Relaxed point defects in Cu2ZnSiTeSe3 (Cm)

Each is one defect in a periodic cell, named by the atoms that it adds and removes. Nearby atoms may have rearranged, and its site needn't be the most stable one. Unless it was free, the lattice is the bulk crystal's, which may come from another functional.

Cu in place of one Se atom (Cu13Se17Si6Te6Zn6, charge -3), loosely relaxed in r2SCAN:
48
Lattice="7.9518 -3.9662 -5.6477 4.0678 -7.9324 5.6421 -4.0678 -7.9324 -5.6421" pbc="T T T"
Te 3.968 -11.837 -7.212
Se 3.956 -7.782 -7.088
Cu 4.025 -13.913 -5.718
Cu 4.003 -9.773 -5.715
Cu 0.053 -10.239 -5.558
Cu 3.877 -5.915 -5.599
Cu -0.176 -6.537 -5.356
Se 6.101 -9.897 -4.528
Se 5.98 -13.727 -4.372
Se 6.013 -17.951 -4.319
Se 2.041 -14.001 -4.282
Se -1.974 -10.032 -4.284
Se 5.947 -5.786 -4.347
Se 2.062 -9.959 -4.226
Se 1.909 -6.184 -4.234
Zn -2.192 -7.442 -3.814
Si 9.749 -15.674 -3.057
Zn 6.068 -7.953 -3.071
Zn 6.139 -15.733 -2.999
Si 5.517 -11.718 -2.991
Si 1.915 -8.049 -2.858
Zn 1.983 -3.994 -2.927
Si 5.936 -3.957 -2.913
Zn 9.885 -11.686 -2.839
Zn 2.179 -12.002 -2.684
Se 0.016 -7.958 -1.642
Se 8.059 -7.895 -1.564
Te 3.992 -16.131 -1.51
Se 4.081 -4.113 -1.533
Te -0.17 -3.879 -1.502
Te 7.705 -11.8 -1.436
Te 3.995 -8.098 -1.411
Te -0.107 -12.016 -1.319
Se 3.572 -12.276 -0.715
Cu 0.141 -6.049 -0.204
Cu 0.023 -9.781 -0.077
Cu 8.065 -9.752 -0.012
Cu 4.093 -5.996 0.027
Cu 0.083 -1.879 0.057
Cu 0.127 -14.348 0.173
Cu 3.915 -10.102 0.172
Cu 2.06 -13.153 0.964
Se 6.034 -9.817 1.302
Se 2.047 -5.777 1.297
Se 1.904 -9.663 1.419
Si 5.996 -7.975 2.697
Si 1.983 -3.941 2.736
Se 4.136 -7.991 4.047

Cu in place of one Se atom (Cu13Se17Si6Te6Zn6, charge -2, atomic moments summing to 0.6 μB), loosely relaxed in r2SCAN:
48
Lattice="7.9518 -3.9662 -5.6477 4.0678 -7.9324 5.6421 -4.0678 -7.9324 -5.6421" pbc="T T T"
Te 3.892 -11.973 -7.166
Se 4.067 -7.954 -7.226
Cu 3.99 -9.872 -5.811
Cu 4.119 -6.042 -5.81
Cu 7.537 -13.134 -5.655
Cu -0.087 -10.107 -5.688
Cu 3.805 -13.963 -5.6
Cu 7.745 -10.537 -5.351
Se 2.07 -6.003 -4.577
Se 1.998 -9.857 -4.512
Se 5.967 -17.962 -4.354
Se 6.029 -5.853 -4.378
Se 1.801 -13.96 -4.289
Se 5.774 -13.776 -4.203
Se -1.992 -9.984 -4.232
Se 5.789 -9.998 -4.196
Se -2.005 -5.982 -4.204
Si 1.854 -7.896 -3.235
Zn 1.974 -4.056 -2.995
Si 5.923 -3.988 -2.969
Zn 6.052 -15.916 -2.914
Si 5.791 -11.884 -2.863
Zn 1.966 -11.806 -2.933
Zn 6.1 -7.862 -2.855
Zn -1.455 -8.105 -2.391
Te 3.873 -7.913 -1.554
Se 4.032 -3.996 -1.613
Se 3.967 -11.889 -1.456
Te 7.898 -11.833 -1.467
Se 8.118 -7.914 -1.479
Cu 0.669 -7.752 -1.456
Te 3.86 -15.9 -1.438
Te -0.082 -11.654 -1.273
Te -0.071 -4.242 -1.341
Cu 3.9 -5.861 -0.079
Cu 0.129 -2.003 -0.057
Cu 0.106 -13.909 -0.015
Cu 3.974 -13.797 -0.006
Cu 3.899 -9.943 -0.02
Cu 7.974 -9.79 0.042
Se 1.868 -10.02 1.277
Se 5.919 -9.798 1.323
Se 1.921 -5.828 1.308
Si 2.04 -11.952 2.636
Zn 2.064 -7.937 2.592
Si 5.892 -7.926 2.709
Si 2.027 -3.937 2.734
Se 4.08 -7.947 4.145

Cu in place of one Se atom (Cu13Se17Si6Te6Zn6, charge -4, atomic moments summing to 0.6 μB), relaxed in r2SCAN:
48
Lattice="7.9518 -3.9662 -5.6477 4.0678 -7.9324 5.6421 -4.0678 -7.9324 -5.6421" pbc="T T T"
Te 3.967 -11.837 -7.227
Se 3.975 -7.812 -7.12
Cu 4.034 -13.919 -5.733
Cu 3.984 -9.784 -5.71
Cu 3.876 -5.943 -5.63
Cu 7.973 -18.368 -5.476
Cu 0.023 -10.182 -5.544
Cu -0.185 -6.499 -5.262
Se 6.097 -9.895 -4.539
Se 5.983 -13.725 -4.372
Se 5.932 -17.971 -4.301
Se 2.047 -13.988 -4.274
Se -2.045 -9.974 -4.343
Se 5.924 -5.79 -4.342
Se 2.048 -9.972 -4.201
Se 1.941 -6.188 -4.207
Zn -2.216 -7.407 -3.947
Zn 6.115 -7.957 -3.071
Zn 6.135 -15.744 -3.001
Si 5.511 -11.721 -2.987
Si -1.981 -11.82 -2.909
Zn 9.876 -11.661 -2.879
Zn 2.001 -3.997 -2.889
Si 5.919 -3.963 -2.898
Si 1.931 -8.062 -2.834
Zn 2.16 -12.013 -2.614
Se 0.033 -7.99 -1.625
Se 8.091 -7.891 -1.58
Te 3.997 -16.073 -1.484
Se 4.085 -4.097 -1.492
Te -0.158 -3.882 -1.493
Te 7.709 -11.81 -1.45
Te 4.029 -8.103 -1.411
Te 0.013 -12.108 -1.095
Se 3.676 -12.274 -0.725
Cu 0.138 -6.064 -0.22
Cu 0.063 -9.782 -0.042
Cu 8.023 -9.745 -0.042
Cu 4.089 -6.004 0.039
Cu 0.021 -1.837 0.01
Cu 3.927 -10.097 0.181
Cu 1.93 -13.121 0.786
Se 6.038 -9.816 1.332
Se 2.033 -5.771 1.276
Se 1.933 -9.681 1.45
Si 1.844 -11.785 2.535
Si 5.999 -7.959 2.704
Se 4.106 -7.982 3.99

Cu in place of one Te atom (Cu13Se18Si6Te5Zn6, charge -3), loosely relaxed in r2SCAN:
48
Lattice="7.9518 -3.9662 -5.6477 4.0678 -7.9324 5.6421 -4.0678 -7.9324 -5.6421" pbc="T T T"
Zn 5.463 -11.826 -7.575
Se 3.96 -8.067 -7.15
Cu 3.213 -12.011 -6.815
Cu 4.566 -13.728 -5.938
Cu 4.272 -10.055 -5.815
Cu 3.898 -6.153 -5.68
Cu 7.932 -18.031 -5.605
Cu -0.132 -10.007 -5.646
Cu 7.909 -6.008 -5.455
Se 2.287 -13.367 -5.013
Se 2.045 -9.733 -4.496
Se 5.867 -17.921 -4.358
Se 1.864 -6.047 -4.376
Se 6.085 -10.044 -4.254
Se 5.828 -5.83 -4.27
Se 6.176 -13.818 -4.241
Se -2.062 -10.022 -4.2
Se -2.135 -5.931 -4.18
Zn 2.139 -11.826 -3.196
Zn 1.869 -3.917 -3.057
Si 1.911 -7.915 -3.018
Zn 5.915 -15.953 -2.885
Si 9.866 -15.931 -2.942
Si 5.964 -11.931 -2.905
Zn 6.104 -7.85 -2.905
Si 5.84 -3.886 -2.827
Se 4.068 -11.945 -1.586
Se 0.119 -7.994 -1.562
Se 3.803 -3.87 -1.648
Te 3.751 -15.858 -1.486
Te 0.063 -12.017 -1.513
Se 8.195 -7.835 -1.522
Te 7.948 -11.91 -1.369
Te 3.909 -7.924 -1.446
Te -0.158 -4.034 -1.382
Cu 4.011 -10.07 -0.085
Cu 0.143 -9.901 -0.109
Cu 4.082 -5.72 -0.145
Cu 3.853 -13.831 0.004
Cu 7.946 -9.738 -0.048
Cu 0.13 -6.166 0.003
Se 5.943 -9.816 1.273
Se 2.136 -5.915 1.331
Se 2.052 -10.061 1.364
Si 5.698 -7.729 2.555
Si 2.06 -3.995 2.657
Zn 2.186 -7.984 2.811
Se 4.062 -8.113 4.327

Cu in place of one Si atom (Cu13Se18Si5Te6Zn6, charge -3), loosely relaxed in r2SCAN:
48
Lattice="7.9518 -3.9662 -5.6477 4.0678 -7.9324 5.6421 -4.0678 -7.9324 -5.6421" pbc="T T T"
Te 3.838 -11.932 -7.114
Se 4.012 -7.941 -7.134
Cu 3.897 -9.866 -5.659
Cu 3.914 -6.023 -5.658
Cu 3.953 -13.996 -5.635
Cu 7.902 -13.767 -5.639
Cu -0.033 -10.113 -5.647
Cu 7.901 -10.046 -5.625
Cu 7.949 -5.851 -5.649
Se 1.923 -9.855 -4.376
Se 1.93 -5.998 -4.386
Se 5.947 -17.956 -4.305
Se 1.963 -13.992 -4.284
Se 5.925 -13.791 -4.259
Se -2.054 -10.033 -4.316
Se 5.906 -10.001 -4.294
Se -2.064 -5.842 -4.295
Se 5.938 -5.841 -4.333
Zn 2.07 -11.803 -3.055
Zn 2.03 -4.053 -3.059
Zn 6.024 -15.877 -2.868
Si 9.903 -15.863 -2.93
Si 5.875 -11.868 -2.933
Cu 1.836 -7.923 -2.949
Si 5.868 -3.993 -2.936
Zn -1.869 -7.955 -2.833
Zn 5.96 -7.924 -2.809
Se 4.029 -3.997 -1.568
Se 4.054 -11.874 -1.535
Te 7.947 -11.884 -1.481
Se 8.1 -7.93 -1.524
Te -0.066 -11.901 -1.423
Se 0.01 -7.936 -1.421
Te 3.868 -7.919 -1.416
Te -0.091 -3.973 -1.426
Te 3.885 -15.876 -1.349
Cu 0.01 -13.993 0.006
Cu 4.02 -13.717 0.004
Cu 4.044 -9.976 -0.014
Cu 8.018 -9.813 -0.015
Cu 4.057 -5.867 -0.015
Se 2 -10.043 1.299
Se 6.031 -9.792 1.346
Se 2.013 -5.791 1.285
Zn 2.121 -7.907 2.618
Si 5.99 -7.929 2.713
Si 1.982 -3.957 2.715
Se 4.126 -7.938 4.105

Cu in place of one Si atom (Cu13Se18Si5Te6Zn6, charge -2, atomic moments summing to 0.8 μB), loosely relaxed in r2SCAN:
48
Lattice="7.9518 -3.9662 -5.6477 4.0678 -7.9324 5.6421 -4.0678 -7.9324 -5.6421" pbc="T T T"
Te 3.836 -11.932 -7.1
Se 4.02 -7.94 -7.139
Cu -0.028 -10.109 -5.654
Cu 3.9 -9.862 -5.666
Cu 3.919 -6.025 -5.666
Cu 3.946 -14 -5.629
Cu 7.893 -13.75 -5.629
Cu 7.897 -10.058 -5.626
Se 1.931 -9.845 -4.385
Se 1.934 -6.015 -4.398
Se 5.946 -17.956 -4.305
Se 1.955 -13.986 -4.283
Se 5.919 -13.789 -4.254
Se -2.053 -10.032 -4.317
Se 5.908 -10.009 -4.296
Se -2.058 -5.839 -4.304
Se 5.944 -5.843 -4.331
Zn 2.054 -11.798 -3.031
Zn 2.016 -4.066 -3.046
Zn 6.033 -15.882 -2.873
Si 9.904 -15.865 -2.936
Si 5.878 -11.872 -2.925
Zn -1.889 -7.943 -2.851
Cu 1.842 -7.924 -2.948
Si 5.876 -3.99 -2.94
Zn 5.989 -7.929 -2.831
Se 4.029 -4.002 -1.56
Se 4.047 -11.862 -1.528
Te 7.946 -11.881 -1.471
Se 8.103 -7.929 -1.52
Te 3.886 -15.875 -1.359
Te -0.073 -11.889 -1.409
Se 0.01 -7.94 -1.443
Te 3.89 -7.92 -1.427
Te -0.093 -3.985 -1.419
Cu 0.009 -13.992 0.005
Cu 4.027 -13.714 -0.012
Cu 4.048 -9.974 -0.007
Cu 8.015 -9.809 -0.013
Cu 4.052 -5.861 -0.013
Cu 0 -1.887 -0.005
Se 2 -10.04 1.3
Se 2.013 -5.798 1.291
Se 6.03 -9.801 1.352
Zn 2.115 -7.913 2.628
Si 5.977 -7.931 2.718
Si 1.981 -3.954 2.716
Se 4.118 -7.937 4.111

Zn in place of one Se atom (Cu12Se17Si6Te6Zn7, charge -2), relaxed in r2SCAN:
48
Lattice="7.9518 -3.9662 -5.6477 4.0678 -7.9324 5.6421 -4.0678 -7.9324 -5.6421" pbc="T T T"
Te 3.832 -11.942 -7.19
Se 4.034 -7.951 -7.214
Cu 3.987 -9.863 -5.767
Cu 4.023 -6.064 -5.737
Cu 3.892 -13.955 -5.638
Cu -0.02 -10.083 -5.627
Cu 7.958 -13.171 -5.264
Cu 7.992 -10.663 -5.227
Se 5.942 -17.947 -4.351
Se -2.112 -10.067 -4.437
Se 2.029 -9.832 -4.406
Se 2.026 -6.065 -4.422
Se 5.99 -5.841 -4.386
Se 1.908 -13.96 -4.268
Se 5.891 -10.01 -4.265
Se 5.859 -13.77 -4.234
Zn -1.877 -7.958 -2.997
Si 1.853 -7.934 -2.958
Si 5.867 -3.982 -2.967
Zn 6.029 -15.893 -2.917
Si 5.833 -11.875 -2.898
Si -2.043 -11.808 -2.933
Zn 2.013 -11.818 -2.919
Zn 6.107 -7.885 -2.91
Zn 1.974 -4.066 -2.943
Zn -0.032 -7.925 -1.591
Se 4.02 -3.976 -1.571
Se 4.03 -11.893 -1.468
Te 3.984 -7.911 -1.482
Se 8.131 -7.909 -1.512
Te 3.883 -15.892 -1.393
Te 7.894 -11.859 -1.435
Te -0.108 -4.328 -1.357
Te -0.084 -11.553 -1.333
Cu -0.047 -13.828 -0.158
Cu -0.009 -2.045 -0.198
Cu 4.025 -13.785 0.013
Cu 4.005 -9.97 -0.022
Cu 7.975 -9.784 0.022
Cu 4.005 -5.843 -0.036
Se 1.938 -13.76 1.216
Se 2.041 -10.052 1.368
Se 5.974 -9.811 1.372
Se 2.059 -5.792 1.373
Zn 2.06 -7.919 2.636
Si 2.004 -11.985 2.669
Si 5.935 -7.924 2.729
Se 4.091 -7.93 4.136

Zn in place of one Se atom (Cu12Se17Si6Te6Zn7, charge -4), relaxed in r2SCAN:
48
Lattice="7.9518 -3.9662 -5.6477 4.0678 -7.9324 5.6421 -4.0678 -7.9324 -5.6421" pbc="T T T"
Te 3.97 -11.83 -7.227
Se 3.975 -7.829 -7.133
Cu 4.015 -13.916 -5.738
Cu 3.949 -9.805 -5.678
Cu 3.887 -5.945 -5.655
Cu 7.851 -5.631 -5.745
Cu -0.005 -10.18 -5.553
Cu 8.032 -18.569 -5.334
Cu -0.129 -6.49 -5.26
Se -2.162 -9.956 -4.507
Se 6.076 -9.878 -4.538
Se 5.967 -13.694 -4.374
Se 5.924 -17.984 -4.295
Se 2.037 -13.973 -4.286
Se 5.902 -5.786 -4.332
Se 1.999 -10.008 -4.17
Se 1.979 -6.197 -4.191
Zn -2.003 -7.57 -3.853
Zn 6.13 -15.725 -3.029
Si 5.521 -11.699 -2.972
Zn 9.835 -11.598 -2.964
Zn 6.14 -7.949 -3.048
Si -1.887 -11.702 -2.932
Zn 2.029 -3.986 -2.887
Si 5.916 -3.96 -2.891
Si 1.925 -8.081 -2.83
Zn 2.058 -12.055 -2.53
Se 0.002 -7.995 -1.631
Se 8.109 -7.862 -1.603
Te 3.998 -16.069 -1.496
Te 7.726 -11.804 -1.463
Se 4.094 -4.114 -1.476
Te -0.131 -3.825 -1.469
Te 4.018 -8.125 -1.41
Te 0.031 -12.234 -0.911
Se 3.75 -12.298 -0.767
Cu 0.108 -6.043 -0.242
Cu 0.043 -9.825 -0.071
Cu 8.036 -9.722 -0.084
Cu 4.062 -6.038 0.05
Cu 3.925 -10.126 0.179
Zn 1.931 -13.211 0.882
Se 1.999 -5.709 1.233
Se 6.055 -9.822 1.317
Se 1.929 -9.681 1.43
Si 1.895 -11.694 2.612
Si 6.003 -7.951 2.669
Se 4.081 -7.882 3.893

Zn in place of one Se atom (Cu12Se17Si6Te6Zn7, charge -1, atomic moments summing to 0.6 μB), relaxed in r2SCAN:
48
Lattice="7.9518 -3.9662 -5.6477 4.0678 -7.9324 5.6421 -4.0678 -7.9324 -5.6421" pbc="T T T"
Se 4.04 -7.948 -7.204
Te 3.842 -11.947 -7.14
Cu 4.012 -9.849 -5.758
Cu -0.019 -10.099 -5.665
Cu 4.044 -6.053 -5.748
Cu 3.888 -13.981 -5.612
Cu 7.932 -13.209 -5.281
Cu 7.972 -10.633 -5.23
Se 2.031 -6.043 -4.467
Se 5.962 -17.945 -4.356
Se -2.06 -10.056 -4.39
Se 2.023 -9.843 -4.444
Se 6 -5.85 -4.38
Se -2.085 -5.836 -4.383
Se 1.888 -13.961 -4.274
Se 5.851 -13.77 -4.22
Se 5.885 -10.014 -4.245
Si 1.839 -7.927 -3.077
Zn -1.952 -7.953 -3
Zn 1.995 -4.049 -2.967
Si 5.901 -3.978 -2.99
Zn 6.031 -15.898 -2.913
Si 5.821 -11.88 -2.88
Zn 1.995 -11.819 -2.928
Zn 6.053 -7.891 -2.905
Zn 0.05 -7.92 -1.576
Se 4.057 -3.985 -1.599
Se 4.008 -11.889 -1.47
Te 3.884 -7.915 -1.49
Se 8.088 -7.912 -1.503
Te 3.877 -15.899 -1.403
Te 7.894 -11.851 -1.435
Te -0.087 -4.301 -1.356
Te -0.101 -11.569 -1.323
Cu -0.004 -13.849 -0.13
Cu 4.009 -5.843 -0.057
Cu 0.028 -2.033 -0.142
Cu 4.024 -13.79 -0.012
Cu 4.005 -9.97 -0.025
Cu 7.986 -9.782 0.03
Se 2.038 -10.047 1.367
Se 5.97 -9.805 1.355
Se 2.055 -5.788 1.364
Si 2.008 -11.96 2.7
Zn 2.065 -7.911 2.658
Si 5.929 -7.925 2.722
Si 1.99 -3.898 2.742
Se 4.097 -7.937 4.145

Zn in place of one Se atom (Cu12Se17Si6Te6Zn7, charge -3, atomic moments summing to 0.5 μB), relaxed in r2SCAN:
48
Lattice="7.9518 -3.9662 -5.6477 4.0678 -7.9324 5.6421 -4.0678 -7.9324 -5.6421" pbc="T T T"
Te 3.99 -11.826 -7.252
Se 3.969 -7.8 -7.102
Cu 4.043 -13.905 -5.738
Cu 3.996 -9.792 -5.71
Cu 0.076 -10.203 -5.572
Cu 3.881 -5.919 -5.621
Cu 7.959 -18.304 -5.537
Cu -0.184 -6.529 -5.242
Se 6.094 -9.902 -4.529
Se 5.982 -13.712 -4.37
Se -2.016 -10.015 -4.387
Se 5.937 -17.948 -4.304
Se 2.056 -13.987 -4.277
Se 5.933 -5.785 -4.348
Se 2.062 -9.975 -4.204
Se 1.946 -6.185 -4.206
Zn -2.176 -7.538 -3.86
Zn 6.09 -7.954 -3.067
Zn 6.129 -15.726 -3.003
Si 9.811 -15.632 -2.999
Si 5.522 -11.713 -2.988
Zn 9.871 -11.653 -2.873
Zn 2.02 -3.982 -2.909
Si 5.929 -3.953 -2.918
Si 1.938 -8.063 -2.84
Zn 2.155 -12.018 -2.63
Se 0.04 -7.993 -1.623
Se 8.076 -7.877 -1.586
Te 3.992 -16.078 -1.483
Se 4.103 -4.106 -1.508
Te -0.135 -3.889 -1.469
Te 7.71 -11.796 -1.447
Te 4.019 -8.111 -1.401
Te -0.089 -12.081 -1.219
Se 3.639 -12.296 -0.718
Cu 0.14 -6.083 -0.2
Cu 0.037 -9.808 -0.063
Cu 8.027 -9.735 -0.04
Cu 4.109 -6.005 0.031
Cu 0.021 -1.833 0.014
Cu 3.917 -10.117 0.175
Zn 1.919 -13.182 0.923
Se 6.033 -9.812 1.321
Se 2.046 -5.76 1.275
Se 1.916 -9.678 1.431
Si 6.001 -7.959 2.698
Si 2.026 -3.892 2.711
Se 4.108 -7.986 3.997

Zn in place of one Te atom (Cu12Se18Si6Te5Zn7, charge -2), loosely relaxed in r2SCAN:
48
Lattice="7.9518 -3.9662 -5.6477 4.0678 -7.9324 5.6421 -4.0678 -7.9324 -5.6421" pbc="T T T"
Zn 5.737 -11.878 -8.055
Se 4.001 -8.097 -7.136
Zn 3.586 -11.914 -6.954
Cu 4.283 -13.804 -5.669
Cu 3.92 -6.174 -5.683
Cu 7.944 -17.978 -5.608
Cu -0.078 -10.046 -5.637
Cu 4.163 -9.952 -5.594
Cu 7.935 -5.934 -5.509
Se 2.165 -13.782 -4.609
Se 2.041 -9.825 -4.446
Se 1.911 -6.057 -4.352
Se 5.89 -17.941 -4.343
Se 5.873 -5.842 -4.289
Se 6.148 -13.787 -4.241
Se -2.036 -9.993 -4.233
Se 6.099 -10.017 -4.236
Se -2.08 -5.878 -4.236
Zn 2.138 -11.879 -3.102
Si 1.914 -7.932 -2.976
Zn 1.954 -3.946 -3.019
Zn 5.998 -15.942 -2.91
Si 9.913 -15.908 -2.925
Si 5.98 -11.909 -2.884
Zn 6.098 -7.855 -2.889
Si 5.887 -3.935 -2.847
Se 3.906 -3.923 -1.6
Te 3.844 -15.877 -1.454
Te 0.036 -11.938 -1.452
Se 4.098 -11.927 -1.546
Se 0.137 -7.932 -1.501
Se 8.167 -7.786 -1.504
Te 3.924 -7.916 -1.424
Te -0.103 -3.993 -1.385
Te 7.972 -11.908 -1.349
Cu 7.974 -9.708 -0.054
Cu 4.095 -5.749 -0.068
Cu 3.929 -13.816 -0.006
Cu 4.025 -10.043 -0.048
Cu 0.137 -9.831 -0.048
Cu 0.135 -6.089 0.038
Se 5.988 -9.805 1.297
Se 2.065 -10.033 1.384
Se 2.126 -5.851 1.365
Si 5.843 -7.823 2.63
Si 2.053 -3.939 2.703
Zn 2.173 -7.938 2.788
Se 4.1 -8.026 4.268

Zn in place of one Te atom (Cu12Se18Si6Te5Zn7, charge -4), loosely relaxed in r2SCAN:
48
Lattice="7.9518 -3.9662 -5.6477 4.0678 -7.9324 5.6421 -4.0678 -7.9324 -5.6421" pbc="T T T"
Si 1.767 -11.733 -8.463
Zn 5.623 -12.282 -7.953
Se 4.012 -8.046 -7.195
Zn 3.46 -11.759 -6.812
Cu 4.645 -13.659 -6.085
Cu 8.004 -18.105 -5.559
Cu -0.096 -9.963 -5.647
Cu 3.952 -6.189 -5.648
Cu 4.092 -9.625 -5.475
Cu 7.957 -6.015 -5.485
Se 2.376 -13.278 -4.974
Se 5.895 -17.888 -4.356
Se 1.98 -9.719 -4.339
Se 1.895 -6.032 -4.329
Se 6.153 -13.8 -4.24
Se -2.017 -10.032 -4.191
Se 6.075 -10.049 -4.232
Se 5.907 -5.763 -4.23
Se -2.19 -6.542 -4.039
Zn 2.165 -11.853 -3.06
Zn 1.839 -3.91 -2.954
Zn 5.989 -15.917 -2.851
Si 1.927 -7.858 -2.918
Zn 6.155 -7.843 -2.923
Si 5.937 -11.951 -2.847
Se 3.85 -3.859 -1.597
Te 3.789 -15.852 -1.513
Se 0.153 -7.95 -1.499
Se 8.223 -7.859 -1.51
Te 0.08 -12.016 -1.399
Se 4.066 -11.972 -1.447
Te 3.997 -7.885 -1.44
Te -0.236 -4.048 -1.412
Te 7.959 -11.919 -1.349
Cu 4.015 -10.014 -0.056
Cu 4.176 -5.709 -0.084
Cu 0.19 -9.853 -0.043
Cu 7.955 -9.757 -0.031
Cu 0.148 -6.093 0.044
Cu 3.801 -13.974 0.18
Se 5.971 -9.837 1.309
Se 2.184 -5.906 1.341
Se 2.095 -9.767 1.351
Si 1.947 -12.138 2.33
Si 5.718 -7.751 2.546
Si 2.114 -4.029 2.678
Zn 2.205 -7.9 2.779
Se 4.083 -8.12 4.286

Zn in place of one Te atom (Cu12Se18Si6Te5Zn7, charge -1, atomic moments summing to 0.5 μB), relaxed in r2SCAN:
48
Lattice="7.9518 -3.9662 -5.6477 4.0678 -7.9324 5.6421 -4.0678 -7.9324 -5.6421" pbc="T T T"
Zn 5.859 -11.907 -8.156
Se 3.993 -8.085 -7.15
Zn 3.728 -11.899 -7.042
Cu 3.931 -6.16 -5.693
Cu 7.955 -17.959 -5.605
Cu 4.123 -13.855 -5.619
Cu -0.078 -10.047 -5.624
Cu 4.099 -9.915 -5.597
Cu 7.96 -5.856 -5.572
Se 5.897 -17.949 -4.351
Se 2.033 -13.956 -4.41
Se 2.013 -9.842 -4.398
Se 6.071 -13.769 -4.276
Se 6.063 -10.029 -4.274
Se 1.934 -6.076 -4.341
Se 5.901 -5.819 -4.332
Se -2.043 -9.969 -4.237
Se -2.071 -5.885 -4.238
Zn 6.03 -15.923 -2.967
Zn 2.099 -11.907 -3.011
Si 1.946 -7.946 -2.96
Zn 6.099 -7.858 -2.962
Zn 1.984 -3.972 -2.961
Si 9.91 -15.906 -2.927
Si 5.959 -11.902 -2.899
Si 5.92 -3.942 -2.847
Se 3.956 -3.944 -1.559
Se 4.095 -11.916 -1.525
Se 0.172 -7.936 -1.495
Se 8.123 -7.778 -1.514
Te 3.911 -15.867 -1.421
Te -0.025 -11.914 -1.425
Te 7.956 -11.9 -1.365
Te 3.962 -7.925 -1.437
Te -0.109 -3.965 -1.385
Cu 7.992 -9.705 -0.069
Cu 3.954 -13.788 0.02
Cu 4.018 -10.026 -0.027
Cu 0.095 -9.818 -0.017
Cu 0.106 -6.071 0.014
Cu 4.056 -5.793 -0.043
Se 6.009 -9.793 1.306
Se 2.046 -10.036 1.373
Se 2.077 -5.828 1.362
Zn 2.15 -7.931 2.749
Si 5.965 -7.915 2.688
Si 2.017 -3.924 2.708
Se 4.162 -7.948 4.162

Zn in place of one Te atom (Cu12Se18Si6Te5Zn7, charge -5, atomic moments summing to 0.6 μB), loosely relaxed in r2SCAN:
48
Lattice="7.9518 -3.9662 -5.6477 4.0678 -7.9324 5.6421 -4.0678 -7.9324 -5.6421" pbc="T T T"
Si 1.838 -11.783 -8.417
Zn 5.564 -12.296 -7.923
Se 4.066 -7.957 -7.256
Zn 3.462 -11.717 -6.714
Cu 4.617 -13.707 -6.126
Cu -0.066 -9.973 -5.655
Cu 3.941 -6.159 -5.656
Cu 8.004 -18.084 -5.55
Cu 4.088 -9.654 -5.62
Cu 7.962 -6.044 -5.456
Se 2.38 -13.366 -4.986
Se 2.022 -9.688 -4.375
Se 5.906 -17.91 -4.315
Se 6.042 -10.02 -4.252
Se 1.882 -6.036 -4.33
Se 5.888 -5.799 -4.251
Se 6.116 -13.794 -4.249
Se -1.993 -10.029 -4.197
Se -2.209 -6.546 -4.012
Zn 2.175 -11.851 -3.14
Zn 1.872 -3.916 -2.961
Si 5.926 -11.921 -2.872
Si 1.883 -7.872 -2.897
Zn 6.16 -7.854 -2.93
Zn 6.017 -15.91 -2.843
Se 3.874 -3.873 -1.601
Te 3.792 -15.849 -1.513
Se 4.055 -11.966 -1.468
Se 0.11 -7.936 -1.463
Te 3.989 -7.891 -1.452
Se 8.239 -7.91 -1.522
Te 0.109 -12.005 -1.415
Te 7.93 -11.892 -1.357
Te -0.205 -4.051 -1.424
Cu 4.01 -10.014 -0.056
Cu 4.169 -5.729 -0.086
Cu 0.171 -9.855 -0.019
Cu 7.974 -9.766 0.015
Cu 0.141 -6.078 0.079
Cu 3.781 -13.974 0.191
Se 5.964 -9.822 1.318
Se 2.093 -9.731 1.357
Se 2.194 -5.903 1.354
Si 1.997 -12.12 2.293
Si 5.679 -7.734 2.582
Si 2.131 -4.02 2.679
Zn 2.192 -7.885 2.812
Se 4.056 -8.131 4.338

Zn in place of one Si atom (Cu12Se18Si5Te6Zn7, charge -2), loosely relaxed in r2SCAN:
48
Lattice="7.9518 -3.9662 -5.6477 4.0678 -7.9324 5.6421 -4.0678 -7.9324 -5.6421" pbc="T T T"
Te 3.831 -11.93 -7.102
Se 4.009 -7.94 -7.142
Cu -0.057 -10.087 -5.654
Cu 3.922 -9.853 -5.666
Cu 3.935 -6.031 -5.667
Cu 7.947 -5.846 -5.652
Cu 7.953 -17.967 -5.64
Cu 3.953 -14 -5.636
Cu 7.912 -13.779 -5.637
Cu 7.919 -10.029 -5.626
Se 1.928 -9.899 -4.388
Se 1.934 -5.961 -4.397
Se 5.942 -17.959 -4.309
Se 1.965 -13.989 -4.283
Se 5.929 -13.785 -4.273
Se -2.063 -10.029 -4.319
Se 5.918 -10.007 -4.305
Se -2.071 -5.837 -4.304
Se 5.942 -5.843 -4.332
Zn 2.056 -11.839 -3.003
Zn 1.861 -7.926 -2.952
Zn 2.03 -4.02 -3.015
Zn 6.03 -15.874 -2.887
Si 9.9 -15.863 -2.932
Si 5.88 -11.875 -2.936
Zn -1.92 -7.943 -2.87
Zn 5.994 -7.929 -2.858
Si 5.871 -3.986 -2.94
Se 4.038 -3.99 -1.556
Se 4.058 -11.88 -1.532
Te 7.941 -11.883 -1.474
Se 8.096 -7.932 -1.526
Te 3.892 -15.869 -1.367
Te -0.083 -11.908 -1.416
Se -0.028 -7.934 -1.428
Te 3.932 -7.925 -1.379
Te -0.098 -3.969 -1.424
Cu 4.001 -13.727 -0.006
Cu 4.038 -10.012 0.007
Cu 8.015 -9.813 -0.015
Cu 4.051 -5.84 0.002
Se 1.998 -10.042 1.304
Se 6.032 -9.797 1.349
Se 2.013 -5.8 1.292
Zn 2.118 -7.914 2.635
Si 5.981 -7.93 2.716
Si 1.974 -3.958 2.711
Se 4.124 -7.937 4.108
